Relaxed structures from a DFT study of Si on B's site beside a vacancy of N in free-standing monolayer h-BN

They can include metastable forms and reference structures, such as a clean host or a free molecule. Learned potentials proposed many of the starting structures, and made any amorphous part.

A slab (B80N80Si, charge -2), relaxed in rev-vdW-DF2:
161
Lattice="22.5838 0 0 -11.2919 19.5581 0 0 0 16" pbc="T T F"
N 19.952 1.442 7.425
B 18.748 2.171 7.445
N 17.492 1.446 7.457
B 16.265 2.176 7.517
N 18.793 3.624 7.522
B 6.223 19.554 7.511
B 20.003 0.004 7.61
N 15.013 1.448 7.57
B 21.246 2.068 7.595
N 16.283 3.63 7.551
B 17.553 4.347 7.575
B 15.041 4.356 7.641
B 4.994 17.378 7.65
N 4.972 18.823 7.558
N 7.46 18.825 7.568
B 3.73 19.554 7.593
B 13.776 2.179 7.664
N -1.256 3.549 7.728
N 13.783 3.631 7.685
B 20.086 4.297 7.663
N 15.044 5.807 7.704
N 17.556 5.797 7.673
B 16.306 6.524 7.721
N 3.742 16.647 7.708
N 6.247 16.656 7.705
B 2.493 17.375 7.728
B 7.503 17.394 7.701
N 2.483 18.824 7.679
N 12.53 1.449 7.756
B 12.539 4.359 7.795
N -2.508 5.76 7.769
N 12.541 5.81 7.826
B 13.796 6.535 7.787
B 18.826 6.495 7.753
N -3.763 7.95 7.83
N 13.797 7.986 7.84
N 16.306 7.974 7.8
B -5.015 8.685 7.843
B 15.054 8.706 7.846
N 2.501 14.471 7.84
N 5.007 14.48 7.82
B 3.752 15.201 7.787
B 6.261 15.216 7.796
N 1.245 16.646 7.813
N 8.771 16.704 7.826
B 1.241 19.555 7.764
B 11.289 2.179 7.875
N 11.29 3.631 7.884
B -1.246 6.465 7.897
B 11.291 6.537 7.916
N -1.252 7.929 7.926
N 11.291 7.989 7.933
B -2.503 8.662 7.894
B 12.545 8.716 7.901
N -5.018 10.136 7.906
N -2.507 10.118 7.93
N 12.545 10.167 7.935
N 15.053 10.156 7.906
B -6.272 10.872 7.933
B -3.759 10.85 7.938
B 13.8 10.893 7.941
N 1.252 12.293 7.933
N 3.759 12.301 7.925
N 6.271 12.322 7.937
B -0.001 13.018 7.934
B 2.504 13.022 7.899
B 5.012 13.035 7.895
B 7.526 13.063 7.922
N -0.001 14.469 7.914
N 7.524 14.509 7.864
B 1.249 15.196 7.854
B 8.78 15.261 7.882
B -0.002 17.375 7.882
B 10.027 17.494 7.912
N -0.002 18.826 7.871
N 9.963 18.924 7.881
Si -0.002 0.703 8.028
N 10.049 1.449 7.993
B 0 4.242 8.012
B 10.042 4.358 7.996
N 0 5.728 8.005
N 10.041 5.81 7.994
N 8.786 7.986 8.04
B 0 8.655 7.985
B 10.038 8.716 7.985
N 0 10.112 7.971
N 2.506 10.119 8.01
N 5.017 10.137 8.027
N 7.53 10.157 8.017
N 10.038 10.167 7.981
B -1.252 10.84 7.952
B 1.252 10.84 7.972
B 3.758 10.851 7.989
B 6.271 10.873 7.996
B 8.783 10.894 7.988
B 11.292 10.901 7.965
N -6.273 12.321 7.992
N -3.76 12.301 7.981
N -1.253 12.292 7.956
N 8.784 12.344 7.961
N 13.798 12.343 7.987
N 11.291 12.352 7.978
B -5.013 13.035 8.014
B -2.505 13.022 7.981
B -7.527 13.062 8.019
B 10.038 13.088 7.965
B 12.545 13.088 7.997
N -2.502 14.471 8.006
N 10.038 14.537 7.953
N 12.544 14.537 8.028
B -1.251 15.197 7.962
B 11.291 15.295 7.996
N -1.248 16.646 7.969
N 11.291 16.744 8.005
B -1.245 19.556 7.986
B 8.805 2.178 8.117
N 8.799 3.63 8.111
B 1.246 6.466 8.099
B 8.787 6.534 8.065
N 1.251 7.93 8.054
N 3.763 7.952 8.125
N 6.278 7.975 8.116
B 2.502 8.663 8.067
B 5.015 8.686 8.093
B 7.529 8.706 8.06
N -7.525 14.508 8.081
N -5.008 14.48 8.072
B -6.262 15.216 8.118
B -3.753 15.201 8.067
B -8.781 15.261 8.087
N -3.743 16.648 8.123
B -2.495 17.376 8.065
B -10.029 17.494 8.095
N -2.486 18.825 8.095
N -9.966 18.924 8.145
N 7.571 1.448 8.24
B 7.544 4.355 8.2
N 2.508 5.761 8.218
N 7.54 5.807 8.158
B 3.758 6.496 8.206
B 6.278 6.524 8.18
N -8.772 16.703 8.152
N -6.246 16.656 8.202
B -7.501 17.394 8.246
B -4.993 17.378 8.213
B -3.73 19.554 8.217
B 6.322 2.176 8.344
N 1.257 3.55 8.296
N 6.304 3.629 8.32
B 2.5 4.299 8.33
B 5.035 4.347 8.345
N 5.03 5.797 8.255
N -4.969 18.823 8.296
B 2.584 0.004 8.386
N 5.098 1.446 8.449
B 1.341 2.069 8.438
N 3.796 3.624 8.437
N -7.456 18.825 8.382
B -6.218 19.554 8.393
B 3.843 2.171 8.511
N 2.639 1.441 8.575
